Relaxed point defects in CaO (Fm-3m)

Each is one defect in a periodic cell, named by the atoms that it adds and removes. Nearby atoms may have rearranged, and its site needn't be the most stable one. Unless it was free, the lattice is the bulk crystal's, which may come from another functional.

One interstitial O atom (Ca27O28), loosely relaxed in r2SCAN:
55
Lattice="-7.1919 0 7.1919 0 7.1919 7.1919 -7.1919 7.1919 0" pbc="T T T"
Ca -7.193 7.195 0.026
O -2.484 2.401 2.397
Ca -0.242 2.428 2.396
O -4.793 4.728 2.397
Ca -7.187 4.795 2.397
Ca -2.408 4.793 2.397
Ca -4.764 6.989 2.396
O -7.236 7.153 2.398
Ca -7.166 2.396 4.834
O -7.187 4.791 4.796
Ca -4.793 4.772 4.83
O -2.401 4.792 4.795
Ca -0.007 4.798 4.805
Ca -11.988 7.212 4.83
O -9.596 7.193 4.795
Ca -7.191 7.197 4.769
O -4.782 7.166 4.791
Ca -2.392 7.186 4.805
Ca -9.617 9.589 4.834
O -7.226 9.601 4.794
O -4.796 2.396 4.853
O -4.795 9.589 7.134
O -7.224 2.409 7.194
O -9.594 4.791 7.19
Ca -7.199 4.799 7.182
O -4.808 4.818 7.195
O -11.975 7.168 7.197
Ca -9.583 7.187 7.181
O -7.188 7.194 7.191
Ca -4.797 7.212 7.157
O -2.403 7.194 7.191
O -9.556 9.576 7.192
Ca -7.166 9.588 7.153
Ca -9.591 11.98 7.218
O -7.186 11.983 7.191
Ca -11.987 9.588 7.28
O -7.204 4.8 9.589
Ca -4.827 4.996 9.59
O -9.578 7.184 9.589
Ca -7.182 7.192 9.589
Ca -2.404 7.189 9.589
O -4.798 7.256 9.59
O -12.529 9.097 9.606
Ca -9.349 9.555 9.59
O -7.106 9.584 9.59
Ca -4.795 9.588 9.589
O -11.444 10.081 9.573
O -9.546 12.024 9.589
Ca -11.986 9.589 11.899
O -7.188 7.194 11.988
O -9.558 9.576 11.985
O -11.999 12.008 11.981
Ca -9.59 11.982 11.961
Ca -9.616 9.589 14.345
Ca -11.985 11.964 14.349

One interstitial O atom (Ca27O28, charge +2, atomic moments summing to 1.7 μB), loosely relaxed in r2SCAN:
55
Lattice="-7.1919 0 7.1919 0 7.1919 7.1919 -7.1919 7.1919 0" pbc="T T T"
O -2.482 2.409 2.387
Ca -0.243 2.389 2.421
Ca -7.199 4.815 2.388
O -4.812 4.781 2.385
Ca -4.821 7.037 2.379
O -7.199 7.214 2.393
Ca -4.808 0.022 4.8
Ca -7.183 2.412 4.794
O -4.806 2.411 4.781
Ca -2.419 2.411 4.799
O -7.204 4.803 4.781
Ca -4.805 4.8 4.794
O -2.408 4.806 4.779
O -9.607 7.205 4.781
Ca -7.208 7.196 4.797
O -4.815 7.183 4.795
O -7.209 9.599 4.776
Ca -4.837 9.607 4.882
Ca -4.774 2.41 7.078
O -7.219 2.411 7.189
O -9.602 4.804 7.183
Ca -7.195 4.809 7.188
O -4.797 4.839 7.17
Ca -2.403 4.818 7.172
O -11.996 7.212 7.198
Ca -9.593 7.201 7.185
O -7.201 7.213 7.19
Ca -4.803 7.222 7.174
O -2.404 7.211 7.187
O -9.597 9.609 7.189
Ca -7.194 9.608 7.167
O -4.808 9.608 7.183
Ca -2.432 9.602 7.174
O -7.197 12.004 7.186
O -12.487 10.014 9.274
Ca -9.38 9.63 9.546
Ca -9.605 4.806 9.579
O -7.224 4.836 9.58
Ca -4.788 4.989 9.587
O -9.582 7.188 9.58
Ca -7.199 7.214 9.582
O -4.799 7.244 9.582
Ca -2.41 7.204 9.58
O -7.141 9.611 9.579
Ca -4.812 9.607 9.58
O -9.604 11.998 9.576
O -11.529 9.214 9.867
Ca -7.208 4.813 11.975
Ca -9.609 7.21 11.972
O -7.202 7.21 11.978
O -9.588 9.606 11.968
O -11.998 11.998 11.959
Ca -9.598 12 11.98
Ca -7.202 7.208 14.373
Ca -11.996 11.996 14.358

One interstitial O atom (Ca27O28, charge +1, atomic moments summing to 0.9 μB), loosely relaxed in r2SCAN:
55
Lattice="-7.1919 0 7.1919 0 7.1919 7.1919 -7.1919 7.1919 0" pbc="T T T"
O -2.479 2.412 2.384
Ca -0.236 2.373 2.411
Ca -7.199 4.817 2.386
O -4.808 4.773 2.386
Ca -2.423 4.807 2.39
Ca -4.845 7.036 2.38
O -7.209 7.209 2.39
Ca -4.81 0.018 4.797
Ca -7.193 2.41 4.798
O -4.804 2.41 4.787
Ca -2.42 2.416 4.797
Ca -9.588 4.815 4.797
O -7.2 4.802 4.777
Ca -4.804 4.809 4.798
O -2.406 4.805 4.781
O -9.608 7.214 4.784
Ca -7.209 7.19 4.799
O -4.815 7.187 4.796
O -7.204 9.596 4.775
Ca -4.819 9.608 4.881
Ca -4.793 2.411 7.081
O -7.228 2.409 7.173
O -9.605 4.808 7.187
Ca -7.195 4.805 7.183
O -4.798 4.834 7.169
Ca -2.404 4.824 7.17
O -12 7.216 7.195
Ca -9.593 7.2 7.187
O -7.202 7.213 7.189
Ca -4.803 7.211 7.168
O -2.407 7.212 7.19
O -9.601 9.61 7.189
Ca -7.193 9.603 7.167
O -4.809 9.609 7.176
O -7.196 11.996 7.183
O -12.487 10.033 9.275
O -7.23 4.831 9.58
Ca -4.769 4.992 9.587
O -9.578 7.192 9.579
Ca -7.192 7.214 9.581
Ca -2.413 7.203 9.581
O -4.805 7.253 9.579
Ca -9.383 9.648 9.555
O -7.141 9.608 9.58
Ca -4.811 9.609 9.578
O -9.597 12.005 9.579
O -11.52 9.19 9.873
Ca -7.206 4.813 11.972
Ca -9.609 7.213 11.976
O -7.2 7.206 11.975
O -9.578 9.609 11.983
O -11.992 11.995 11.962
Ca -7.211 7.203 14.366
Ca -9.614 9.603 14.36
Ca -11.995 12 14.36
